Relaxed structures from a DFT study of these cases:
- solid Y(C2H12B2N)3(thf) (C2H12B2N has SMILES [BH3-][N+]([BH3-])(C)C); molecular crystal, 8 formula units per primitive cell
- gaseous Y(C2H12B2N)3(thf) (C2H12B2N has SMILES [BH3-][N+]([BH3-])(C)C); 8 formula units per primitive cell

They can include metastable forms, forms that only their symmetry keeps from distorting, and reference structures, such as a clean host or a free molecule. Many lattices were held, and may come from another functional.

The crystal (YB6C10H44N3O), relaxed in rev-vdW-DF2 with the lattice free:
{"group": "Pca2_1", "cell": {"a": 21.379, "b": 10.226, "c": 20.276}, "sites": [["B", "4a", 0.026, 0.1162, 0.5145], ["B", "4a", 0.0331, 0.898, 0.4545], ["B", "4a", 0.0436, 0.957, 0.1907], ["B", "4a", 0.0664, 0.6928, 0.6514], ["B", "4a", 0.0997, 0.4678, 0.3813], ["B", "4a", 0.1224, 0.0764, 0.1185], ["B", "4a", 0.1228, 0.9113, 0.647], ["B", "4a", 0.1545, 0.494, 0.2701], ["B", "4a", 0.167, 0.4125, 0.8093], ["B", "4a", 0.2204, 0.2345, 0.8766], ["B", "4a", 0.2285, 0.6366, 0.986], ["B", "4a", 0.2496, 0.7469, 0.8762], ["C", "4a", 0.0084, 0.1023, 0.3918], ["C", "4a", 0.0137, 0.3932, 0.9964], ["C", "4a", 0.0468, 0.3929, 0.279], ["C", "4a", 0.0546, 0.5141, 0.9929], ["C", "4a", 0.0572, 0.6241, 0.2971], ["C", "4a", 0.0702, 0.5363, 0.0658], ["C", "4a", 0.0815, 0.398, 0.0903], ["C", "4a", 0.1066, 0.2171, 0.8507], ["C", "4a", 0.1134, 0.0742, 0.4341], ["C", "4a", 0.1161, 0.7844, 0.7539], ["C", "4a", 0.1428, 0.8443, 0.154], ["C", "4a", 0.1443, 0.4076, 0.5307], ["C", "4a", 0.1503, 0.0165, 0.235], ["C", "4a", 0.1532, 0.34, 0.5967], ["C", "4a", 0.1544, 0.8094, 0.9426], ["C", "4a", 0.1808, 0.184, 0.763], ["C", "4a", 0.1827, 0.702, 0.667], ["C", "4a", 0.2244, 0.3437, 0.6048], ["C", "4a", 0.2434, 0.8728, 0.4827], ["C", "4a", 0.2467, 0.3139, 0.5354], ["H", "4a", 0.0029, 0.3899, 0.3074], ["H", "4a", 0.0122, 0.6242, 0.3236], ["H", "4a", 0.0123, 0.334, 0.9513], ["H", "4a", 0.0151, 0.2089, 0.3886], ["H", "4a", 0.0178, 0.7479, 0.6707], ["H", "4a", 0.0185, 0.9133, 0.1402], ["H", "4a", 0.0222, 0.1149, 0.9718], ["H", "4a", 0.0227, 0.0554, 0.3452], ["H", "4a", 0.0233, 0.0673, 0.2033], ["H", "4a", 0.0287, 0.9142, 0.0259], ["H", "4a", 0.0301, 0.5816, 0.0914], ["H", "4a", 0.0301, 0.5974, 0.9705], ["H", "4a", 0.0311, 0.2345, 0.5133], ["H", "4a", 0.0327, 0.8831, 0.2363], ["H", "4a", 0.0346, 0.5831, 0.5113], ["H", "4a", 0.0355, 0.4151, 0.2274], ["H", "4a", 0.0412, 0.9191, 0.9009], ["H", "4a", 0.0429, 0.8391, 0.4035], ["H", "4a", 0.0487, 0.642, 0.2443], ["H", "4a", 0.051, 0.453, 0.4107], ["H", "4a", 0.061, 0.0725, 0.5579], ["H", "4a", 0.0644, 0.5793, 0.6692], ["H", "4a", 0.0681, 0.8536, 0.4979], ["H", "4a", 0.0682, 0.3824, 0.1418], ["H", "4a", 0.0694, 0.2353, 0.8142], ["H", "4a", 0.0701, 0.7001, 0.5908], ["H", "4a", 0.0704, 0.2974, 0.2819], ["H", "4a", 0.0726, 0.8377, 0.7644], ["H", "4a", 0.0746, 0.9681, 0.6653], ["H", "4a", 0.0871, 0.7019, 0.3171], ["H", "4a", 0.0937, 0.1738, 0.1375], ["H", "4a", 0.0967, 0.2717, 0.8962], ["H", "4a", 0.0974, 0.0325, 0.0679], ["H", "4a", 0.0974, 0.494, 0.9643], ["H", "4a", 0.1027, 0.3756, 0.5035], ["H", "4a", 0.1082, 0.1119, 0.8623], ["H", "4a", 0.1117, 0.5978, 0.0732], ["H", "4a", 0.1144, 0.6865, 0.7766], ["H", "4a", 0.1162, 0.8086, 0.1113], ["H", "4a", 0.1212, 0.1792, 0.4261], ["H", "4a", 0.1218, 0.8949, 0.5868], ["H", "4a", 0.127, 0.4424, 0.7694], ["H", "4a", 0.1279, 0.3909, 0.6364], ["H", "4a", 0.1282, 0.7338, 0.9157], ["H", "4a", 0.1286, 0.0186, 0.3904], ["H", "4a", 0.1287, 0.5611, 0.4059], ["H", "4a", 0.1302, 0.3663, 0.0837], ["H", "4a", 0.1315, 0.367, 0.3854], ["H", "4a", 0.1319, 0.1122, 0.2504], ["H", "4a", 0.1341, 0.8217, 0.9922], ["H", "4a", 0.1363, 0.2381, 0.5943], ["H", "4a", 0.1398, 0.772, 0.1941], ["H", "4a", 0.1405, 0.0423, 0.4772], ["H", "4a", 0.1435, 0.2003, 0.7265], ["H", "4a", 0.1439, 0.5151, 0.5359], ["H", "4a", 0.1442, 0.9452, 0.2753], ["H", "4a", 0.1504, 0.5139, 0.211], ["H", "4a", 0.1513, 0.9029, 0.9157], ["H", "4a", 0.1562, 0.8386, 0.7742], ["H", "4a", 0.1582, 0.4696, 0.8622], ["H", "4a", 0.1678, 0.9773, 0.6627], ["H", "4a", 0.1766, 0.103, 0.1062], ["H", "4a", 0.1787, 0.3869, 0.2812], ["H", "4a", 0.1816, 0.6037, 0.6892], ["H", "4a", 0.1833, 0.0791, 0.7748], ["H", "4a", 0.1862, 0.5832, 0.2945], ["H", "4a", 0.1889, 0.6939, 0.6133], ["H", "4a", 0.1921, 0.8578, 0.1398], ["H", "4a", 0.1943, 0.8416, 0.487], ["H", "4a", 0.1958, 0.7115, 0.3834], ["H", "4a", 0.1973, 0.5514, 0.9569], ["H", "4a", 0.2004, 0.0263, 0.2236], ["H", "4a", 0.2078, 0.3576, 0.0232], ["H", "4a", 0.2087, 0.3091, 0.9226], ["H", "4a", 0.2112, 0.6426, 0.0431], ["H", "4a", 0.2155, 0.6092, 0.4835], ["H", "4a", 0.2185, 0.6591, 0.8493], ["H", "4a", 0.219, 0.4427, 0.7868], ["H", "4a", 0.2215, 0.1221, 0.8957], ["H", "4a", 0.2221, 0.7577, 0.6879], ["H", "4a", 0.2259, 0.216, 0.7425], ["H", "4a", 0.2281, 0.2622, 0.352], ["H", "4a", 0.237, 0.8876, 0.0324], ["H", "4a", 0.2403, 0.4416, 0.6204], ["H", "4a", 0.2425, 0.2714, 0.64], ["H", "4a", 0.246, 0.9648, 0.4546], ["H", "4a", 0.2471, 0.8447, 0.842], ["H", "4a", 0.2486, 0.208, 0.5253], ["N", "4a", 0.0459, 0.0494, 0.4473], ["N", "4a", 0.0885, 0.4957, 0.306], ["N", "4a", 0.116, 0.9714, 0.1754], ["N", "4a", 0.1231, 0.7714, 0.6811], ["N", "4a", 0.1678, 0.2599, 0.8238], ["N", "4a", 0.221, 0.7694, 0.9475], ["O", "4a", 0.0421, 0.3125, 0.0485], ["O", "4a", 0.1995, 0.3716, 0.491], ["Y", "4a", 0.0035, 0.8911, 0.5874], ["Y", "4a", 0.227, 0.4781, 0.386]]}

A free molecule (6 B, 10 C, 44 H, 3 N, 1 O and 1 Y atoms), relaxed in rev-vdW-DF2:
65
pbc="F F F"
H -2.589 -0.39 -1.765
H -1.898 0.411 -3.216
H -0.712 3.187 -1.232
H -1.986 2.659 -0.083
H -4.086 1.486 -3.12
H -4.104 1.433 -1.333
H -3.352 3.745 -1.783
H -2.284 3.185 -3.1
H -3.798 -0.336 3.352
H -2.403 0.791 3.401
H -2.439 -0.62 4.503
H -2.14 -2.857 3.601
H -1.876 -3.075 1.844
H -3.493 -2.58 2.443
H 3.641 2.347 2.869
H 1.876 2.091 3.028
H 2.496 3.686 2.488
H 3.506 3.891 0.277
H 3.592 2.453 -0.791
H 4.636 2.539 0.663
H 3.173 -3.58 -2.113
H 3.311 -1.809 -1.883
H 2.88 -2.464 -3.497
H 0.69 -3.487 -3.828
H -0.472 -3.544 -2.463
H 0.984 -4.587 -2.428
H -3.541 -0.527 0.791
H -0.065 -1.275 3.762
H 3.86 0.204 1.386
H 0.965 3.662 0.361
H 1.551 -3.759 -0.067
H 0.7 -0.94 -3.643
H -1.904 0.637 0.973
H -1.769 -1.237 0.207
H 0.111 -1.628 1.81
H -0.154 0.27 2.472
H 1.895 0.047 1.667
H 2.637 0.233 -0.212
H 1.143 1.966 -0.718
H 0.3 1.942 1.124
H -0.045 -2.539 -0.222
H 1.817 -1.792 0.068
H 1.409 -0.237 -1.911
H -0.418 -1.101 -1.979
O -1.266 1.189 -1.387
C -2.322 0.575 -2.212
C -1.623 2.587 -1.124
C -3.464 1.579 -2.218
C -2.719 2.914 -2.124
C -2.709 -0.258 3.5
C -2.408 -2.484 2.601
C 2.656 2.598 2.446
C 3.65 2.8 0.249
C 2.766 -2.603 -2.411
C 0.589 -3.607 -2.738
N -2.003 -1.062 2.472
N 2.586 2.132 1.038
N 1.33 -2.527 -2.042
B -2.348 -0.511 1.033
B -0.433 -0.915 2.662
B 2.777 0.558 0.968
B 1.175 2.466 0.414
B 1.154 -2.686 -0.471
B 0.724 -1.122 -2.442
Y 0.242 -0.125 0.08
